Relaxed structures from a DFT study of the reaction O-GaMe2* + H2O → O-GaMe(OH)* + CH4 (co-reactant's ligand exchange; following O-H* + GaMe3 → O-GaMe2* + CH4; the grafted Ga is bonded to one O and one OH of the surface) on hydroxylated β-Ga2O3(010), with 5.8 terminal OH and 5.8 bridging OH per nm²

They can include metastable forms and reference structures, such as a clean host or a free molecule. Learned potentials proposed many of the starting structures, and made any amorphous part.

A slab (CGa49H35O89), relaxed in r2SCAN+rVV10 with the first 64 atoms held:
174
Lattice="11.595 0 0 -2.9132 11.8541 0 0 0 27.5" pbc="T T F"
H 0.086 2.013 6
H 5.876 2.017 6.003
H 3.481 5.823 6.08
H 9.279 5.826 6.08
H 0.776 6.104 6.14
H 6.575 6.106 6.142
H 3.143 9.469 6.338
H 8.938 9.467 6.337
O 2.661 6.245 6.366
O 8.458 6.245 6.366
O -0.102 5.953 6.536
O 5.697 5.956 6.538
O 2.764 10.25 6.752
O 8.56 10.249 6.75
O -0.211 1.915 6.909
O 5.583 1.913 6.912
H -0.789 7.461 7.334
H 5.008 7.463 7.335
H 4.661 0.448 7.402
H 10.461 0.448 7.402
H -1.98 11.414 7.382
H 3.818 11.414 7.382
H 4.384 3.201 7.571
H 10.173 3.206 7.567
Ga 0.117 4.928 8.009
Ga 5.914 4.929 8.009
Ga 2.827 6.977 7.999
Ga 8.624 6.977 8
O 1.466 0.061 8.066
O 7.262 0.062 8.067
O -1.32 7.886 8.054
O 4.476 7.888 8.054
O 1.3 11.826 8.138
O 7.098 11.827 8.137
O 1.547 3.789 8.156
O 7.344 3.789 8.156
O 4.306 3.982 8.152
O 10.102 3.982 8.155
O 1.374 8.075 8.206
O 7.172 8.075 8.206
Ga 1.709 9.922 8.244
Ga 7.506 9.922 8.244
Ga 1.116 1.959 8.26
Ga 6.912 1.959 8.261
Ga 2.921 4.041 9.534
Ga 8.717 4.042 9.535
Ga 4.236 1.048 9.644
Ga 10.034 1.049 9.644
O 2.686 2.036 9.598
O 8.483 2.036 9.598
O 0.06 5.902 9.586
O 5.857 5.903 9.587
O 2.857 5.961 9.554
O 8.654 5.961 9.554
Ga -0.03 7.827 9.558
Ga 5.768 7.827 9.558
O 0.17 9.834 9.603
O 5.967 9.835 9.604
Ga -1.381 10.825 9.586
Ga 4.416 10.825 9.586
O 2.834 9.941 9.747
O 8.632 9.941 9.747
O 0.026 1.931 9.768
O 5.823 1.93 9.769
O 9.955 3.967 11.04
O -1.292 7.888 11.039
O 7.338 3.846 11.119
O 1.542 3.853 11.138
O 4.149 3.986 11.051
Ga -0.037 4.84 11.071
Ga 5.764 4.844 11.074
Ga 2.906 6.999 11.082
Ga 8.691 7.014 11.061
O 4.514 7.872 11.063
O 1.333 8.014 11.141
O 7.126 8.015 11.139
O 4.273 0.043 11.188
O 10.069 0.042 11.179
Ga 1.332 1.871 11.217
Ga 7.123 1.868 11.215
Ga 1.556 9.989 11.214
Ga 7.341 9.984 11.21
O -1.395 11.814 11.158
O 4.388 11.813 11.156
Ga 8.775 4.036 12.541
O 8.568 2.057 12.644
Ga 2.984 4.055 12.566
O 0.048 5.911 12.573
O 5.862 5.893 12.581
O 8.634 5.949 12.562
O 2.818 5.973 12.611
Ga -0.12 7.822 12.555
Ga 5.667 7.811 12.622
O 5.88 9.803 12.639
Ga 4.342 1.062 12.73
Ga 10.146 1.069 12.71
O 0.172 1.914 12.735
O 5.953 1.926 12.73
O 2.77 2.066 12.661
O 0.091 9.797 12.664
O 8.498 9.957 12.748
Ga -1.482 10.815 12.713
Ga 4.316 10.816 12.713
O 2.711 9.926 12.755
O 4.276 4.006 14.015
O 10.1 3.995 13.979
O -1.421 7.846 14.019
O 7.421 3.892 14.127
Ga 0.075 4.911 14.096
Ga 5.867 4.894 14.105
Ga 8.593 6.931 14.106
O 4.466 7.79 14.123
O 7.073 7.953 14.138
O 10.038 0.047 14.231
Ga 7.186 1.903 14.242
O 1.614 3.913 14.178
Ga 2.855 6.966 14.172
O 1.262 7.936 14.181
Ga 1.446 9.952 14.239
Ga 7.2 9.967 14.209
O 4.253 0.028 14.254
Ga 1.399 1.902 14.251
O -1.431 11.828 14.269
O 4.332 11.843 14.254
Ga 3.183 4.003 15.524
Ga 8.992 3.995 15.468
Ga -0.292 7.836 15.491
O 5.801 9.722 15.533
O 0.015 1.957 15.645
O 5.805 1.978 15.639
O 2.76 2.164 15.634
O 8.554 2.178 15.635
O 8.69 5.858 15.618
O 0.052 5.968 15.65
O 0.021 9.669 15.61
O 2.819 5.875 15.697
O 5.91 5.857 15.682
Ga 5.647 7.824 15.727
Ga 4.197 1.039 15.81
Ga 9.982 1.044 15.783
O 2.706 9.913 15.768
O 8.473 10.017 15.777
Ga -1.409 10.804 15.806
Ga 4.367 10.8 15.792
H 5.755 2.742 16.241
H -0.073 2.765 16.186
H -0.426 5.456 16.349
H 5.382 5.36 16.356
H 3.382 6.425 16.363
H 7.963 10.604 16.424
H 2.176 10.375 16.467
H 7.659 8.755 16.711
O 10.325 4.044 16.845
O 4.483 4.004 16.906
O 4.293 7.481 16.994
O 7.213 7.936 17
O -1.419 7.722 17.098
O 4.413 0 17.274
O 10.214 0.006 17.253
Ga 8.533 6.662 17.283
H 3.804 8.26 17.275
O 4.568 11.558 17.415
O -1.23 11.445 17.484
H -1.377 8.523 17.634
H 6.419 11.667 17.625
H 6.673 0.136 17.716
H 10.039 3.822 17.735
H 0.621 11.695 17.665
H 0.896 0.072 17.766
H 4.157 4.066 17.807
H 7.912 4.629 18.672
C 8.363 5.598 18.894
H 9.331 5.436 19.368
H 7.712 6.114 19.599

A slab (CGa49H35O89), relaxed in r2SCAN+rVV10 with the first 64 atoms held:
174
Lattice="11.595 0 0 -2.9132 11.8541 0 0 0 27.5" pbc="T T F"
H 0.086 2.013 6
H 5.876 2.017 6.003
H 3.481 5.823 6.08
H 9.279 5.826 6.08
H 0.776 6.104 6.14
H 6.575 6.106 6.142
H 3.143 9.469 6.338
H 8.938 9.467 6.337
O 2.661 6.245 6.366
O 8.458 6.245 6.366
O -0.102 5.953 6.536
O 5.697 5.956 6.538
O 2.764 10.25 6.752
O 8.56 10.249 6.75
O -0.211 1.915 6.909
O 5.583 1.913 6.912
H -0.789 7.461 7.334
H 5.008 7.463 7.335
H 4.661 0.448 7.402
H 10.461 0.448 7.402
H -1.98 11.414 7.382
H 3.818 11.414 7.382
H 4.384 3.201 7.571
H 10.173 3.206 7.567
Ga 0.117 4.928 8.009
Ga 5.914 4.929 8.009
Ga 2.827 6.977 7.999
Ga 8.624 6.977 8
O 1.466 0.061 8.066
O 7.262 0.062 8.067
O -1.32 7.886 8.054
O 4.476 7.888 8.054
O 1.3 11.826 8.138
O 7.098 11.827 8.137
O 1.547 3.789 8.156
O 7.344 3.789 8.156
O 4.306 3.982 8.152
O 10.102 3.982 8.155
O 1.374 8.075 8.206
O 7.172 8.075 8.206
Ga 1.709 9.922 8.244
Ga 7.506 9.922 8.244
Ga 1.116 1.959 8.26
Ga 6.912 1.959 8.261
Ga 2.921 4.041 9.534
Ga 8.717 4.042 9.535
Ga 4.236 1.048 9.644
Ga 10.034 1.049 9.644
O 2.686 2.036 9.598
O 8.483 2.036 9.598
O 0.06 5.902 9.586
O 5.857 5.903 9.587
O 2.857 5.961 9.554
O 8.654 5.961 9.554
Ga -0.03 7.827 9.558
Ga 5.768 7.827 9.558
O 0.17 9.834 9.603
O 5.967 9.835 9.604
Ga -1.381 10.825 9.586
Ga 4.416 10.825 9.586
O 2.834 9.941 9.747
O 8.632 9.941 9.747
O 0.026 1.931 9.768
O 5.823 1.93 9.769
O 9.952 3.973 11.043
O -1.292 7.883 11.036
O 7.339 3.846 11.123
O 1.543 3.85 11.137
O 4.147 3.98 11.05
Ga -0.036 4.838 11.071
Ga 5.762 4.838 11.069
Ga 2.905 6.999 11.08
Ga 8.69 7.013 11.064
O 4.51 7.877 11.056
O 1.335 8.014 11.139
O 7.123 8.014 11.137
O 4.275 0.046 11.189
O 10.068 0.05 11.187
Ga 1.329 1.869 11.218
Ga 7.126 1.868 11.218
Ga 1.554 9.992 11.214
Ga 7.339 9.989 11.203
O -1.394 11.814 11.159
O 4.388 11.813 11.157
Ga 8.777 4.042 12.548
Ga -0.115 7.817 12.548
Ga 2.981 4.052 12.565
O 0.062 5.906 12.571
O 5.845 5.889 12.574
O 2.825 5.971 12.609
O 8.62 5.956 12.57
Ga 5.666 7.809 12.605
O 5.882 9.803 12.636
Ga 4.347 1.068 12.729
Ga 10.146 1.066 12.732
O 0.171 1.918 12.737
O 5.96 1.928 12.737
O 2.768 2.064 12.666
O 8.572 2.061 12.651
O 0.091 9.795 12.66
O 8.498 9.949 12.727
Ga -1.483 10.81 12.712
Ga 4.316 10.814 12.713
O 2.709 9.929 12.753
O 4.276 3.998 14.013
O 10.089 4.029 13.991
O -1.4 7.816 14.006
O 7.421 3.898 14.143
Ga 0.075 4.92 14.104
Ga 5.865 4.89 14.097
Ga 8.596 6.944 14.116
O 4.449 7.818 14.1
O 7.047 7.927 14.14
O 4.255 0.029 14.249
O 1.618 3.924 14.185
Ga 2.853 6.969 14.163
O 1.268 7.938 14.178
Ga 1.448 9.956 14.238
Ga 7.206 9.97 14.196
O 10.061 0.043 14.259
Ga 1.395 1.897 14.252
Ga 7.199 1.9 14.252
O -1.445 11.819 14.276
O 4.339 11.84 14.254
Ga 3.182 3.997 15.519
Ga 8.986 4 15.483
Ga -0.286 7.853 15.486
O 5.826 9.736 15.537
O 0.007 1.978 15.619
O 2.755 2.16 15.636
O 8.572 2.172 15.623
O 8.673 5.89 15.65
O 0.036 9.683 15.602
O 8.584 9.789 15.574
O 5.806 1.958 15.653
O 2.841 5.886 15.698
O 5.89 5.875 15.659
O 0.063 5.979 15.661
Ga 5.648 7.841 15.661
Ga 4.189 1.03 15.807
Ga 10.001 1.018 15.835
O 2.724 9.913 15.77
Ga -1.44 10.779 15.802
Ga 4.389 10.812 15.801
H 5.743 2.735 16.238
H -0.051 2.773 16.178
H 5.381 5.386 16.35
H -0.405 5.477 16.37
H 3.409 6.405 16.358
H 8.101 9.591 16.394
H 2.185 10.356 16.471
O 4.48 4.011 16.902
O 10.288 4.082 16.873
O 4.353 7.561 17.012
O -1.389 7.753 17.107
O 7.19 7.931 17.094
H 3.774 8.322 17.129
Ga 8.591 6.686 17.315
O 1.434 11.846 17.278
O 10.24 0.199 17.412
O 4.554 11.555 17.432
O -1.382 11.328 17.513
H -1.353 8.571 17.62
H 6.657 0.145 17.707
H 10.045 3.695 17.719
H 0.555 11.685 17.664
H 4.149 3.979 17.803
H -2.237 11.716 17.76
H 6.45 11.809 17.754
H 6.662 8.037 17.895
H 7.937 4.758 18.828
C 8.474 5.697 18.98
H 9.467 5.474 19.367
H 7.931 6.272 19.732

A slab (CGa49H35O89), relaxed in r2SCAN+rVV10 with the first 64 atoms held:
174
Lattice="11.595 0 0 -2.9132 11.8541 0 0 0 27.5" pbc="T T F"
H 0.086 2.013 6
H 5.876 2.017 6.003
H 3.481 5.823 6.08
H 9.279 5.826 6.08
H 0.776 6.104 6.14
H 6.575 6.106 6.142
H 3.143 9.469 6.338
H 8.938 9.467 6.337
O 2.661 6.245 6.366
O 8.458 6.245 6.366
O -0.102 5.953 6.536
O 5.697 5.956 6.538
O 2.764 10.25 6.752
O 8.56 10.249 6.75
O -0.211 1.915 6.909
O 5.583 1.913 6.912
H -0.789 7.461 7.334
H 5.008 7.463 7.335
H 4.661 0.448 7.402
H 10.461 0.448 7.402
H -1.98 11.414 7.382
H 3.818 11.414 7.382
H 4.384 3.201 7.571
H 10.173 3.206 7.567
Ga 0.117 4.928 8.009
Ga 5.914 4.929 8.009
Ga 2.827 6.977 7.999
Ga 8.624 6.977 8
O 1.466 0.061 8.066
O 7.262 0.062 8.067
O -1.32 7.886 8.054
O 4.476 7.888 8.054
O 1.3 11.826 8.138
O 7.098 11.827 8.137
O 1.547 3.789 8.156
O 7.344 3.789 8.156
O 4.306 3.982 8.152
O 10.102 3.982 8.155
O 1.374 8.075 8.206
O 7.172 8.075 8.206
Ga 1.709 9.922 8.244
Ga 7.506 9.922 8.244
Ga 1.116 1.959 8.26
Ga 6.912 1.959 8.261
Ga 2.921 4.041 9.534
Ga 8.717 4.042 9.535
Ga 4.236 1.048 9.644
Ga 10.034 1.049 9.644
O 2.686 2.036 9.598
O 8.483 2.036 9.598
O 0.06 5.902 9.586
O 5.857 5.903 9.587
O 2.857 5.961 9.554
O 8.654 5.961 9.554
Ga -0.03 7.827 9.558
Ga 5.768 7.827 9.558
O 0.17 9.834 9.603
O 5.967 9.835 9.604
Ga -1.381 10.825 9.586
Ga 4.416 10.825 9.586
O 2.834 9.941 9.747
O 8.632 9.941 9.747
O 0.026 1.931 9.768
O 5.823 1.93 9.769
O 9.952 3.974 11.043
O -1.292 7.882 11.036
O 7.339 3.846 11.123
O 1.542 3.85 11.137
O 4.147 3.98 11.05
Ga -0.036 4.838 11.071
Ga 5.762 4.838 11.069
Ga 2.905 6.999 11.08
Ga 8.689 7.013 11.064
O 4.51 7.876 11.056
O 1.334 8.014 11.139
O 7.123 8.014 11.137
O 4.275 0.046 11.189
O 10.068 0.05 11.187
Ga 1.329 1.869 11.218
Ga 7.126 1.868 11.219
Ga 1.554 9.992 11.215
Ga 7.339 9.99 11.203
O -1.394 11.814 11.159
O 4.388 11.813 11.156
Ga 8.776 4.042 12.548
Ga -0.115 7.817 12.547
Ga 2.981 4.052 12.565
O 0.062 5.906 12.571
O 5.844 5.889 12.574
O 2.825 5.971 12.609
O 8.62 5.956 12.57
Ga 5.666 7.809 12.605
O 5.882 9.804 12.636
Ga 4.347 1.068 12.729
Ga 10.146 1.066 12.733
O 0.171 1.918 12.737
O 5.96 1.929 12.737
O 2.768 2.064 12.666
O 8.572 2.061 12.651
O 0.091 9.795 12.66
O 8.497 9.949 12.726
Ga -1.483 10.809 12.713
Ga 4.316 10.814 12.713
O 2.709 9.929 12.754
O 4.276 3.998 14.013
O 10.088 4.029 13.99
O -1.398 7.814 14.006
O 7.42 3.899 14.143
Ga 0.075 4.92 14.105
Ga 5.865 4.891 14.097
Ga 8.596 6.944 14.116
O 4.449 7.817 14.1
O 7.046 7.927 14.14
O 4.255 0.029 14.249
O 1.618 3.924 14.184
Ga 2.853 6.969 14.163
O 1.268 7.938 14.179
Ga 1.448 9.957 14.239
Ga 7.205 9.971 14.196
O 10.06 0.044 14.26
Ga 1.395 1.897 14.252
Ga 7.198 1.9 14.252
O -1.445 11.818 14.277
O 4.339 11.84 14.254
Ga 3.182 3.997 15.519
Ga 8.984 4 15.484
Ga -0.283 7.852 15.485
O 5.825 9.736 15.537
O 0.006 1.98 15.617
O 2.754 2.16 15.636
O 8.571 2.172 15.622
O 8.673 5.891 15.65
O 0.037 9.683 15.602
O 8.584 9.788 15.569
O 5.805 1.958 15.653
O 2.841 5.886 15.698
O 5.891 5.875 15.66
O 0.064 5.977 15.661
Ga 5.648 7.841 15.661
Ga 4.188 1.03 15.807
Ga 10 1.02 15.835
O 2.724 9.914 15.771
Ga -1.441 10.778 15.803
Ga 4.389 10.812 15.801
H 5.746 2.732 16.241
H -0.046 2.773 16.179
H 5.381 5.385 16.35
H -0.404 5.478 16.372
H 3.409 6.405 16.358
H 8.109 9.556 16.386
H 2.185 10.358 16.471
O 4.479 4.011 16.903
O 10.279 4.084 16.879
O 4.355 7.56 17.012
O -1.385 7.753 17.107
O 7.199 7.936 17.087
H 3.777 8.321 17.134
Ga 8.595 6.685 17.316
O 1.433 11.845 17.277
O 10.24 0.212 17.418
O 4.555 11.555 17.432
O -1.385 11.325 17.514
H -1.345 8.569 17.623
H 6.659 0.148 17.706
H 10.041 3.675 17.715
H 0.555 11.683 17.664
H 4.146 3.992 17.803
H -2.241 11.711 17.76
H 6.451 11.817 17.758
H 6.681 8.064 17.891
H 7.899 4.792 18.852
C 8.471 5.711 18.988
H 9.463 5.455 19.36
H 7.963 6.311 19.744

A slab (CGa49H35O89), relaxed in r2SCAN+rVV10 with the first 64 atoms held:
174
Lattice="11.595 0 0 -2.9132 11.8541 0 0 0 27.5" pbc="T T F"
H 0.086 2.013 6
H 5.876 2.017 6.003
H 3.481 5.823 6.08
H 9.279 5.826 6.08
H 0.776 6.104 6.14
H 6.575 6.106 6.142
H 3.143 9.469 6.338
H 8.938 9.467 6.337
O 2.661 6.245 6.366
O 8.458 6.245 6.366
O -0.102 5.953 6.536
O 5.697 5.956 6.538
O 2.764 10.25 6.752
O 8.56 10.249 6.75
O -0.211 1.915 6.909
O 5.583 1.913 6.912
H -0.789 7.461 7.334
H 5.008 7.463 7.335
H 4.661 0.448 7.402
H 10.461 0.448 7.402
H -1.98 11.414 7.382
H 3.818 11.414 7.382
H 4.384 3.201 7.571
H 10.173 3.206 7.567
Ga 0.117 4.928 8.009
Ga 5.914 4.929 8.009
Ga 2.827 6.977 7.999
Ga 8.624 6.977 8
O 1.466 0.061 8.066
O 7.262 0.062 8.067
O -1.32 7.886 8.054
O 4.476 7.888 8.054
O 1.3 11.826 8.138
O 7.098 11.827 8.137
O 1.547 3.789 8.156
O 7.344 3.789 8.156
O 4.306 3.982 8.152
O 10.102 3.982 8.155
O 1.374 8.075 8.206
O 7.172 8.075 8.206
Ga 1.709 9.922 8.244
Ga 7.506 9.922 8.244
Ga 1.116 1.959 8.26
Ga 6.912 1.959 8.261
Ga 2.921 4.041 9.534
Ga 8.717 4.042 9.535
Ga 4.236 1.048 9.644
Ga 10.034 1.049 9.644
O 2.686 2.036 9.598
O 8.483 2.036 9.598
O 0.06 5.902 9.586
O 5.857 5.903 9.587
O 2.857 5.961 9.554
O 8.654 5.961 9.554
Ga -0.03 7.827 9.558
Ga 5.768 7.827 9.558
O 0.17 9.834 9.603
O 5.967 9.835 9.604
Ga -1.381 10.825 9.586
Ga 4.416 10.825 9.586
O 2.834 9.941 9.747
O 8.632 9.941 9.747
O 0.026 1.931 9.768
O 5.823 1.93 9.769
Ga 8.695 7.018 11.046
O -1.29 7.89 11.035
O 4.499 7.88 11.036
O 1.538 3.843 11.136
O 7.338 3.845 11.142
O 4.15 3.983 11.051
O 9.943 3.972 11.06
Ga -0.043 4.835 11.072
Ga 5.766 4.839 11.076
Ga 2.896 6.999 11.071
O 1.332 8.017 11.138
O 7.124 8.022 11.136
O 4.275 0.051 11.19
O 10.071 0.051 11.188
Ga 1.327 1.868 11.222
Ga 7.121 1.876 11.229
Ga 1.553 9.998 11.216
Ga 7.342 9.999 11.208
O -1.403 11.812 11.159
O 4.395 11.819 11.156
O 8.617 5.96 12.543
Ga 2.983 4.036 12.564
Ga 8.79 4.04 12.601
O 0.03 5.902 12.576
O 2.8 5.949 12.582
O 5.846 5.909 12.577
Ga -0.111 7.824 12.554
Ga 5.659 7.825 12.558
O 0.098 9.811 12.65
O 5.874 9.805 12.646
Ga 4.354 1.054 12.743
Ga 10.148 1.067 12.733
O 0.175 1.914 12.748
O 2.778 2.057 12.674
O 8.57 2.058 12.669
O 8.498 9.936 12.74
Ga -1.482 10.805 12.712
Ga 4.315 10.834 12.719
O 5.969 1.908 12.758
O 2.709 9.951 12.753
O 4.291 4.035 14.012
Ga 8.595 7.003 14.037
O 4.36 7.827 14.008
O -1.421 7.913 13.99
O 10.054 4.004 14.053
Ga 0.046 4.879 14.094
Ga 5.891 4.908 14.102
Ga 2.774 6.937 14.127
O 1.243 7.954 14.141
O 7.019 7.955 14.147
O 10.047 0.022 14.244
O 1.618 3.906 14.182
O 7.414 3.9 14.19
Ga 1.44 9.942 14.238
Ga 7.22 9.959 14.221
O 4.254 0.015 14.266
Ga 1.403 1.882 14.27
Ga 7.226 1.918 14.279
O -1.425 11.804 14.275
O 4.357 11.84 14.279
Ga 3.195 3.993 15.51
O 8.767 5.968 15.515
Ga -0.346 7.819 15.506
Ga 5.454 7.86 15.517
O 2.792 2.163 15.64
O 0.13 6.003 15.591
O 0.025 9.639 15.639
O 5.814 9.69 15.586
O 0.056 1.911 15.665
O 5.826 1.956 15.669
O 8.605 2.174 15.663
Ga 8.985 4.036 15.669
O 2.846 5.88 15.672
O 5.935 5.971 15.659
O 8.514 9.872 15.732
Ga 4.215 1.018 15.821
Ga 10.019 1.019 15.809
O 2.726 9.895 15.759
Ga -1.421 10.767 15.808
Ga 4.38 10.813 15.818
H -0.084 2.766 16.15
H 5.748 2.753 16.224
H -0.284 5.436 16.303
H 5.412 5.482 16.343
H 3.371 6.411 16.349
H 7.986 10.322 16.441
H 2.189 10.328 16.468
O -0.967 4.037 16.736
O 4.526 4.07 16.88
O 4.349 7.536 16.988
Ga 8.453 6.553 17.208
O -1.387 7.54 17.155
H 3.867 8.318 17.277
O 1.491 11.837 17.291
O 7.304 11.804 17.26
O -1.263 11.442 17.471
O 4.544 11.506 17.468
O 8.266 4.657 17.565
H 0.849 0.058 17.732
H 10.378 3.948 17.66
H -1.405 8.324 17.717
H 0.604 11.676 17.665
H 6.427 11.666 17.659
H 6.647 0.091 17.752
H 4.196 3.998 17.779
H 7.412 4.399 17.928
H 7.188 8.66 17.877
C 7.344 7.677 18.323
H 6.373 7.225 18.513
H 7.865 7.819 19.273
